Relaxed surfaces of ScLuRh4Mg4 (Cmmm)

Miller indices refer to the conventional cell with roughly a = 4.6 Å, b = 16.5 Å, c = 4.6 Å. A slab's termination, or an adsorbate's site, needn't be the most stable one. Unless it was free, the lattice is the bulk crystal's, which may come from another functional.

A (010) slab (2 Lu, 8 Mg, 8 Rh and 2 Sc atoms), relaxed in r2SCAN:
20
Lattice="4.5574 0 0 0 4.5586 0 0 0 29.6897" pbc="T T F"
Mg 2.279 0 7.637
Mg 0 2.279 7.673
Rh 0 0 9.068
Rh 2.279 2.279 9.067
Lu 2.279 0 10.725
Sc 0 2.279 10.731
Rh 0 0 12.379
Rh 2.279 2.279 12.381
Mg 2.279 0 13.829
Mg 0 2.279 13.805
Mg 0 0 15.884
Mg 2.279 2.279 15.861
Rh 2.279 0 17.309
Rh 0 2.279 17.311
Sc 0 0 18.959
Lu 2.279 2.279 18.964
Rh 2.279 0 20.622
Rh 0 2.279 20.622
Mg 0 0 22.017
Mg 2.279 2.279 22.053
